Relaxed structures: CoAl(110) on N-ended TaN(0001) (tungsten carbide structure)

The metal film is strained to fit the substrate, and the learned potential PET-MAD placed it. DFT then relaxed the substrate's upper half and the film's two nearest planes, with the rest of the film rigid.

The substrate's slab alone (33 N and 33 Ta atoms), relaxed in r2SCAN+rVV10:
66
Lattice="-4.3947 2.5373 0 -5.8597 -15.2238 0 0 0 25.53" pbc="T T F"
Ta -7.32 -12.69 5.5
Ta -8.785 -10.152 5.5
Ta -5.855 -10.152 5.5
Ta -7.32 -7.615 5.5
Ta -4.39 -7.615 5.5
Ta -5.855 -5.078 5.5
Ta -2.925 -5.078 5.5
Ta -4.39 -2.54 5.5
Ta -1.46 -2.54 5.5
Ta -2.925 -0.003 5.5
Ta -4.39 2.534 5.5
N -5.86 -13.531 6.962
N -7.325 -10.994 6.962
N -4.395 -10.994 6.962
N -5.86 -8.457 6.962
N -7.325 -5.92 6.962
N -4.395 -5.92 6.962
N -5.86 -3.382 6.962
N -2.93 -3.382 6.962
N -4.395 -0.845 6.962
N -1.465 -0.845 6.962
N -2.93 1.692 6.962
Ta -7.325 -12.686 8.377
Ta -8.79 -10.149 8.377
Ta -5.86 -10.149 8.377
Ta -7.325 -7.612 8.377
Ta -4.395 -7.612 8.377
Ta -5.86 -5.075 8.377
Ta -2.93 -5.075 8.377
Ta -4.395 -2.537 8.377
Ta -1.465 -2.537 8.377
Ta -2.93 0 8.377
Ta 0 0 8.377
N -5.86 -13.532 9.773
N -7.325 -10.995 9.773
N -4.395 -10.995 9.773
N -5.86 -8.457 9.773
N -7.325 -5.92 9.773
N -4.395 -5.92 9.773
N -5.86 -3.383 9.773
N -2.93 -3.383 9.773
N -4.395 -0.846 9.773
N -1.465 -0.846 9.773
N -2.93 1.692 9.773
Ta -10.252 -12.686 11.346
Ta -7.322 -12.686 11.346
Ta -8.787 -10.149 11.346
Ta -5.857 -10.149 11.346
Ta -7.322 -7.611 11.346
Ta -4.392 -7.611 11.346
Ta -5.857 -5.074 11.346
Ta -2.927 -5.074 11.346
Ta -4.392 -2.537 11.346
Ta -1.462 -2.537 11.346
Ta -2.927 0.001 11.346
N -8.785 -13.532 12.383
N -5.855 -13.532 12.383
N -7.32 -10.995 12.383
N -4.39 -10.995 12.383
N -5.855 -8.458 12.383
N -7.32 -5.92 12.383
N -4.39 -5.92 12.383
N -5.855 -3.383 12.383
N -2.925 -3.383 12.383
N -4.39 -0.846 12.383
N -1.46 -0.846 12.383

The strained film alone (28 Al and 28 Co atoms), relaxed in r2SCAN+rVV10:
56
Lattice="-4.3947 2.5373 0 -5.8597 -15.2238 0 0 0 25.53" pbc="T T F"
Al -8.543 -12.651 14.683
Al -8.961 -9.751 14.683
Al -4.985 -9.389 14.683
Al -5.404 -6.489 14.683
Al -5.822 -3.589 14.683
Al -1.846 -3.227 14.683
Al -2.264 -0.327 14.683
Co -6.345 -13.922 14.827
Co -6.763 -11.023 14.827
Co -7.182 -8.123 14.827
Co -3.206 -7.76 14.827
Co -3.624 -4.861 14.827
Co -4.043 -1.961 14.827
Co -4.461 0.939 14.827
Al -6.556 -12.471 16.707
Co -8.752 -11.203 16.744
Co -4.776 -10.841 16.744
Al -6.974 -9.571 16.707
Co -5.195 -7.941 16.744
Al -7.393 -6.671 16.707
Al -3.417 -6.309 16.707
Co -5.613 -5.041 16.744
Al -3.835 -3.409 16.707
Co -6.032 -2.141 16.744
Co -2.056 -1.779 16.744
Al -4.254 -0.509 16.707
Al -0.278 -0.147 16.707
Co -2.474 1.121 16.744
Co -6.346 -13.922 18.681
Al -8.543 -12.653 18.681
Co -6.764 -11.022 18.681
Al -8.962 -9.753 18.681
Al -4.986 -9.391 18.681
Co -7.183 -8.122 18.681
Co -3.207 -7.76 18.681
Al -5.404 -6.491 18.681
Co -3.625 -4.86 18.681
Al -5.823 -3.591 18.681
Al -1.846 -3.229 18.681
Co -4.044 -1.96 18.681
Al -2.265 -0.329 18.681
Co -4.462 0.94 18.681
Al -6.555 -12.472 20.674
Co -8.752 -11.203 20.674
Co -4.776 -10.841 20.674
Al -6.974 -9.572 20.674
Co -5.195 -7.941 20.674
Al -7.392 -6.672 20.674
Al -3.416 -6.31 20.674
Co -5.613 -5.041 20.674
Al -3.835 -3.41 20.674
Co -6.032 -2.141 20.674
Co -2.056 -1.779 20.674
Al -4.253 -0.51 20.674
Al -0.277 -0.148 20.674
Co -2.474 1.121 20.674
